Relaxed structures from a DFT study of these cases:
- Cu in place of one Ta atom 0.8 Å below the Si-terminated TaSi2(10-12) surface
- Cu in place of one Ta atom 1.2 Å below the Si-terminated TaSi2(10-12) surface
- Cu in place of one Ta atom 3.3 Å below the Si-terminated TaSi2(10-12) surface
- Cu in place of one Ta atom 4.2 Å below the Si-terminated TaSi2(10-12) surface

They can include metastable forms, forms that only their symmetry keeps from distorting, and reference structures, such as a clean host or a free molecule. Many lattices were held, and may come from another functional. Learned potentials proposed many of the starting structures, and made any amorphous part.

A slab (1 Cu, 52 Si and 23 Ta atoms), relaxed in rev-vdW-DF2 with the first 24 atoms held:
76
Lattice="9.6002 0 0 0 10.607 0 0 0 23.9" pbc="T T F"
Si 1.147 6.573 5.538
Si 5.947 6.573 5.538
Si 3.547 10.157 5.5
Si 8.347 10.157 5.5
Si 2.4 2.47 5.988
Si 7.2 2.47 5.988
Si 3.654 5.536 6.361
Si 8.454 5.536 6.361
Ta 1.2 9.047 6.38
Ta 6 9.047 6.38
Ta 0 1.433 6.81
Ta 4.8 1.433 6.81
Ta 1.2 4.425 7.24
Ta 6 4.425 7.24
Si 3.654 7.937 7.259
Si 8.454 7.937 7.259
Si 2.4 0.395 7.632
Si 7.2 0.395 7.632
Si 3.547 3.315 8.12
Si 8.347 3.315 8.12
Si 1.147 6.899 8.082
Si 5.947 6.899 8.082
Si 0 9.819 8.569
Si 4.8 9.819 8.569
Si 1.259 2.266 8.923
Si 6.057 2.264 8.919
Ta 3.588 5.796 8.981
Ta 8.399 5.79 8.992
Ta 2.395 8.764 9.42
Ta 7.191 8.773 9.41
Ta 3.597 1.162 9.827
Ta 8.397 1.152 9.823
Si 1.25 4.676 9.823
Si 6.046 4.668 9.822
Si 4.796 7.757 10.23
Si 0.011 7.761 10.258
Si 1.143 0.04 10.708
Si 5.924 0.043 10.709
Si 8.346 3.649 10.678
Si 3.554 3.657 10.66
Si 7.158 6.577 11.143
Si 2.373 6.61 11.161
Ta 1.207 2.544 11.541
Ta 6 2.528 11.522
Si 3.635 9.634 11.57
Si 8.434 9.634 11.557
Ta 9.599 5.564 11.946
Ta 4.803 5.555 11.963
Si 3.663 1.427 12.425
Si 8.463 1.434 12.414
Ta 5.988 8.513 12.452
Ta 1.124 8.519 12.562
Si 2.406 4.493 12.762
Si 7.176 4.458 12.793
Si 1.139 0.46 13.225
Si 5.945 0.398 13.286
Si 3.489 7.416 13.334
Si 8.262 7.399 13.287
Si 4.802 3.274 13.768
Si 9.589 3.339 13.76
Ta 3.586 9.911 14.14
Ta 8.348 9.903 14.111
Si 1.315 6.34 14.191
Si 5.938 6.407 14.228
Ta 2.385 2.349 14.474
Ta 7.202 2.299 14.483
Cu 8.4 5.238 14.7
Ta 3.612 5.219 14.91
Si 6.003 9.125 15.155
Si 1.226 9.719 15.287
Si 4.929 1.211 15.376
Si 0.016 1.328 15.385
Si 9.433 7.787 15.419
Si 1.185 4.332 15.714
Si 6.016 4.295 15.669
Si 4.138 7.678 15.696

A slab (1 Cu, 52 Si and 23 Ta atoms), relaxed in rev-vdW-DF2 with the first 24 atoms held:
76
Lattice="9.6002 0 0 0 10.607 0 0 0 23.9" pbc="T T F"
Si 1.147 6.573 5.538
Si 5.947 6.573 5.538
Si 3.547 10.157 5.5
Si 8.347 10.157 5.5
Si 2.4 2.47 5.988
Si 7.2 2.47 5.988
Si 3.654 5.536 6.361
Si 8.454 5.536 6.361
Ta 1.2 9.047 6.38
Ta 6 9.047 6.38
Ta 0 1.433 6.81
Ta 4.8 1.433 6.81
Ta 1.2 4.425 7.24
Ta 6 4.425 7.24
Si 3.654 7.937 7.259
Si 8.454 7.937 7.259
Si 2.4 0.395 7.632
Si 7.2 0.395 7.632
Si 3.547 3.315 8.12
Si 8.347 3.315 8.12
Si 1.147 6.899 8.082
Si 5.947 6.899 8.082
Si 0 9.819 8.569
Si 4.8 9.819 8.569
Si 1.256 2.264 8.931
Si 6.056 2.262 8.925
Ta 3.591 5.785 8.973
Ta 8.393 5.785 8.992
Ta 2.395 8.768 9.421
Ta 7.189 8.769 9.413
Ta 3.595 1.159 9.827
Ta 8.397 1.16 9.816
Si 1.244 4.666 9.825
Si 6.047 4.66 9.827
Si 9.597 7.749 10.218
Si 4.792 7.751 10.214
Si 5.929 0.048 10.717
Si 1.141 0.061 10.72
Si 8.345 3.647 10.69
Si 3.549 3.652 10.677
Si 2.39 6.579 11.143
Si 7.181 6.562 11.17
Ta 5.993 2.525 11.536
Si 8.449 9.649 11.537
Ta 1.196 2.541 11.557
Si 3.649 9.639 11.569
Ta 4.815 5.549 11.97
Ta 0.011 5.57 11.956
Si 3.635 1.431 12.428
Si 8.455 1.428 12.406
Ta 1.175 8.531 12.416
Ta 5.989 8.503 12.418
Si 2.385 4.516 12.772
Si 7.197 4.457 12.826
Si 8.361 7.464 13.247
Si 5.937 0.356 13.327
Si 3.524 7.411 13.273
Si 1.168 0.357 13.381
Si 4.786 3.271 13.769
Si 9.559 3.32 13.776
Ta 8.351 9.888 14.101
Si 1.279 6.469 14.24
Ta 3.559 9.859 14.162
Si 5.92 6.418 14.272
Ta 7.175 2.274 14.492
Ta 2.361 2.367 14.484
Cu 8.476 5.343 14.728
Ta 3.589 5.235 14.914
Si 6.032 8.834 15.083
Si 1.096 8.871 15.09
Si 0.002 1.345 15.333
Si 4.834 1.256 15.338
Si 5.978 4.279 15.677
Si 1.162 4.409 15.682
Si 3.819 7.689 15.696
Si 8.517 7.7 15.787

A slab (1 Cu, 52 Si and 23 Ta atoms), relaxed in rev-vdW-DF2 with the first 24 atoms held:
76
Lattice="9.6002 0 0 0 10.607 0 0 0 23.9" pbc="T T F"
Si 1.147 6.573 5.538
Si 5.947 6.573 5.538
Si 3.547 10.157 5.5
Si 8.347 10.157 5.5
Si 2.4 2.47 5.988
Si 7.2 2.47 5.988
Si 3.654 5.536 6.361
Si 8.454 5.536 6.361
Ta 1.2 9.047 6.38
Ta 6 9.047 6.38
Ta 0 1.433 6.81
Ta 4.8 1.433 6.81
Ta 1.2 4.425 7.24
Ta 6 4.425 7.24
Si 3.654 7.937 7.259
Si 8.454 7.937 7.259
Si 2.4 0.395 7.632
Si 7.2 0.395 7.632
Si 3.547 3.315 8.12
Si 8.347 3.315 8.12
Si 1.147 6.899 8.082
Si 5.947 6.899 8.082
Si 0 9.819 8.569
Si 4.8 9.819 8.569
Si 1.251 2.264 8.934
Si 6.052 2.261 8.919
Ta 3.588 5.788 8.98
Ta 8.389 5.788 8.971
Ta 2.389 8.774 9.412
Ta 7.193 8.768 9.412
Ta 3.599 1.164 9.831
Ta 8.391 1.155 9.84
Si 1.243 4.68 9.823
Si 6.04 4.676 9.818
Si 9.595 7.739 10.225
Si 4.795 7.754 10.219
Si 1.123 0.054 10.701
Si 5.939 0.05 10.714
Si 3.536 3.65 10.688
Si 8.34 3.637 10.702
Si 2.374 6.575 11.15
Si 7.187 6.574 11.153
Ta 5.979 2.543 11.497
Ta 1.162 2.546 11.567
Si 3.667 9.635 11.564
Si 8.458 9.615 11.568
Ta 0.007 5.541 11.97
Ta 4.8 5.56 11.953
Si 3.667 1.443 12.421
Ta 1.197 8.521 12.411
Ta 5.986 8.518 12.409
Si 8.404 1.414 12.487
Si 2.385 4.503 12.799
Si 7.179 4.562 12.755
Si 1.178 0.383 13.245
Si 6.035 0.39 13.312
Si 3.525 7.417 13.286
Si 8.338 7.399 13.316
Si 0.009 3.245 13.838
Si 4.82 3.292 13.761
Ta 3.587 9.901 14.147
Si 6.002 6.42 14.245
Ta 8.42 9.876 14.16
Cu 7.103 2.471 14.276
Si 1.208 6.384 14.282
Ta 2.436 2.292 14.494
Ta 3.649 5.235 14.911
Ta 8.41 5.237 14.93
Si 1.233 8.949 15.067
Si 6.031 8.964 15.056
Si 4.9 1.263 15.343
Si 0.496 0.847 15.497
Si 8.863 7.636 15.715
Si 3.987 7.68 15.682
Si 1.207 4.345 15.752
Si 6.033 4.483 15.776

A slab (1 Cu, 52 Si and 23 Ta atoms), relaxed in rev-vdW-DF2 with the first 24 atoms held:
76
Lattice="9.6002 0 0 0 10.607 0 0 0 23.9" pbc="T T F"
Si 1.147 6.573 5.538
Si 5.947 6.573 5.538
Si 3.547 10.157 5.5
Si 8.347 10.157 5.5
Si 2.4 2.47 5.988
Si 7.2 2.47 5.988
Si 3.654 5.536 6.361
Si 8.454 5.536 6.361
Ta 1.2 9.047 6.38
Ta 6 9.047 6.38
Ta 0 1.433 6.81
Ta 4.8 1.433 6.81
Ta 1.2 4.425 7.24
Ta 6 4.425 7.24
Si 3.654 7.937 7.259
Si 8.454 7.937 7.259
Si 2.4 0.395 7.632
Si 7.2 0.395 7.632
Si 3.547 3.315 8.12
Si 8.347 3.315 8.12
Si 1.147 6.899 8.082
Si 5.947 6.899 8.082
Si 0 9.819 8.569
Si 4.8 9.819 8.569
Si 1.253 2.264 8.932
Si 6.048 2.261 8.935
Ta 3.583 5.776 8.962
Ta 8.378 5.787 8.98
Ta 2.404 8.761 9.439
Ta 7.188 8.782 9.39
Ta 3.598 1.154 9.844
Ta 8.401 1.166 9.825
Si 1.232 4.67 9.824
Si 6.033 4.655 9.823
Si 4.822 7.711 10.246
Si 9.571 7.76 10.216
Si 1.145 0.07 10.722
Si 5.95 0.081 10.686
Si 3.53 3.653 10.688
Si 8.337 3.654 10.683
Si 2.379 6.562 11.144
Si 7.122 6.598 11.129
Ta 1.189 2.552 11.546
Si 8.5 9.683 11.532
Ta 5.997 2.526 11.57
Si 3.637 9.651 11.578
Ta 4.776 5.531 11.965
Ta 9.559 5.582 11.959
Cu 6.122 8.627 12.168
Si 3.646 1.437 12.443
Si 8.452 1.457 12.43
Ta 1.178 8.525 12.401
Si 2.352 4.519 12.793
Si 7.164 4.522 12.779
Si 1.161 0.367 13.332
Si 3.435 7.378 13.3
Si 8.346 7.43 13.289
Si 5.941 0.335 13.415
Si 4.78 3.293 13.799
Si 9.585 3.283 13.807
Ta 8.358 9.884 14.114
Ta 3.533 9.892 14.166
Si 5.952 6.352 14.33
Si 1.162 6.462 14.3
Ta 2.376 2.311 14.493
Ta 7.174 2.331 14.488
Si 6.004 8.78 14.713
Ta 3.578 5.258 14.928
Ta 8.377 5.268 14.894
Si 1.174 8.923 15.077
Si 0.028 1.245 15.324
Si 4.814 1.351 15.356
Si 5.943 4.326 15.738
Si 1.153 4.384 15.689
Si 3.872 7.737 15.658
Si 8.717 7.711 15.701

A slab (1 Cu, 52 Si and 23 Ta atoms), relaxed in rev-vdW-DF2 with the first 24 atoms held:
76
Lattice="9.6002 0 0 0 10.607 0 0 0 23.9" pbc="T T F"
Si 1.147 6.573 5.538
Si 5.947 6.573 5.538
Si 3.547 10.157 5.5
Si 8.347 10.157 5.5
Si 2.4 2.47 5.988
Si 7.2 2.47 5.988
Si 3.654 5.536 6.361
Si 8.454 5.536 6.361
Ta 1.2 9.047 6.38
Ta 6 9.047 6.38
Ta 0 1.433 6.81
Ta 4.8 1.433 6.81
Ta 1.2 4.425 7.24
Ta 6 4.425 7.24
Si 3.654 7.937 7.259
Si 8.454 7.937 7.259
Si 2.4 0.395 7.632
Si 7.2 0.395 7.632
Si 3.547 3.315 8.12
Si 8.347 3.315 8.12
Si 1.147 6.899 8.082
Si 5.947 6.899 8.082
Si 0 9.819 8.569
Si 4.8 9.819 8.569
Si 1.257 2.266 8.931
Si 6.05 2.227 8.956
Ta 3.581 5.798 8.975
Ta 8.379 5.775 8.984
Ta 2.387 8.774 9.409
Ta 7.188 8.773 9.401
Ta 3.613 1.182 9.843
Ta 8.413 1.153 9.811
Si 1.232 4.678 9.826
Si 6.028 4.719 9.822
Si 4.794 7.768 10.203
Si 9.583 7.759 10.207
Si 1.145 0.071 10.722
Si 5.976 0.131 10.692
Si 8.345 3.64 10.686
Si 3.493 3.699 10.67
Si 2.364 6.59 11.148
Si 7.175 6.591 11.147
Cu 5.887 2.678 11.536
Si 3.653 9.654 11.533
Si 8.441 9.658 11.547
Ta 1.189 2.568 11.554
Ta 4.799 5.607 11.964
Ta 9.575 5.555 11.975
Si 3.594 1.442 12.405
Ta 1.173 8.53 12.394
Ta 5.98 8.564 12.382
Si 8.495 1.426 12.451
Si 2.389 4.544 12.786
Si 7.139 4.511 12.804
Si 1.171 0.376 13.35
Si 3.512 7.435 13.268
Si 8.318 7.429 13.272
Si 6.024 0.313 13.453
Si 0 3.327 13.788
Si 4.835 3.374 13.779
Ta 3.579 9.906 14.089
Ta 8.402 9.878 14.141
Si 1.186 6.462 14.296
Si 5.995 6.465 14.288
Ta 7.199 2.342 14.482
Ta 2.419 2.365 14.456
Ta 3.605 5.299 14.926
Ta 8.4 5.284 14.929
Si 1.23 8.908 15.036
Si 6.032 8.888 15.048
Si 0.041 1.344 15.331
Si 4.827 1.374 15.283
Si 1.189 4.386 15.706
Si 5.971 4.399 15.72
Si 3.883 7.741 15.666
Si 8.699 7.709 15.673
